Relaxed surfaces of Zr5Te (C2/m)

Miller indices refer to the conventional cell with roughly a = 11.9 Å, b = 3.7 Å, c = 6.5 Å, beta = 106.3°. A slab's termination, or an adsorbate's site, needn't be the most stable one. Unless it was free, the lattice is the bulk crystal's, which may come from another functional.

A (001) slab (4 Te and 20 Zr atoms), relaxed in RPBE:
24
Lattice="6.3143 0 0 -4.1213 7.1119 0 0 0 27.519" pbc="T T F"
Te -3.136 6.785 7.725
Zr 0.43 5.728 8.615
Zr -0.552 2.173 8.686
Zr 2.881 1.188 9.538
Zr -2.367 4.531 9.602
Zr 1.105 3.666 10.623
Zr -4.067 7.025 10.679
Zr -0.606 6.132 11.64
Zr 4.702 2.368 11.678
Zr 1.828 1.52 12.616
Zr 2.994 4.816 12.696
Te 5.614 0.167 13.766
Te 0.084 3.917 13.753
Zr -1.418 6.38 14.823
Zr 3.869 2.565 14.903
Zr 0.995 1.716 15.841
Zr 2.182 5.064 15.879
Zr -0.671 4.171 16.84
Zr 4.592 0.418 16.896
Zr -2.371 6.665 17.917
Zr 2.817 2.896 17.981
Zr -0.065 1.911 18.833
Zr 1.147 5.468 18.904
Te -1.602 4.411 19.794

A (001) slab with CO added as an adsorbate (1 C, 1 O, 4 Te and 20 Zr atoms), relaxed in RPBE with the first 13 atoms held:
26
Lattice="6.3143 0 0 2.193 7.1119 0 0 0 27.519" pbc="T T F"
Te 3.178 6.785 6.475
Zr 5.763 2.173 7.436
Zr 6.744 5.728 7.365
Zr 2.881 1.188 8.288
Zr 3.947 4.531 8.352
Zr 7.42 3.666 9.373
Zr 2.248 7.025 9.429
Zr 4.702 2.368 10.428
Zr 5.708 6.132 10.39
Zr 1.828 1.52 11.366
Zr 2.994 4.816 11.446
Te 5.614 0.167 12.516
Te 6.398 3.917 12.503
Zr 4.81 6.354 13.516
Zr 3.877 2.551 13.611
Zr 1.043 1.768 14.632
Zr 2.213 4.971 14.693
Zr 4.645 0.357 15.447
Zr 5.583 4.189 15.583
Zr 2.933 2.769 16.835
Zr 4.071 6.75 16.782
C 3.926 0.765 17.624
Zr 6.024 1.827 17.691
Zr 7.254 5.833 17.823
Te 4.693 4.437 18.624
O 4.707 0.544 18.854
